Relaxed crystal structures

In5Se8 (F-43m), no spin, relaxed in r2SCAN+rVV10:
{"group": "F-43m", "cell": {"a": 11.156}, "sites": [["In", "4a", 0, 0, 0], ["In", "16e", 0.3845, 0.3845, 0.3845], ["Se", "16e", 0.1346, 0.1346, 0.1346], ["Se", "16e", 0.6261, 0.6261, 0.6261]]}

Ni5S8 (F-43m), relaxed in PBEsol:
{"group": "F-43m", "cell": {"a": 9.285}, "sites": [["Ni", "4a", 0, 0, 0], ["Ni", "16e", 0.3771, 0.3771, 0.3771], ["S", "16e", 0.1342, 0.1342, 0.1342], ["S", "16e", 0.6159, 0.6159, 0.6159]]}
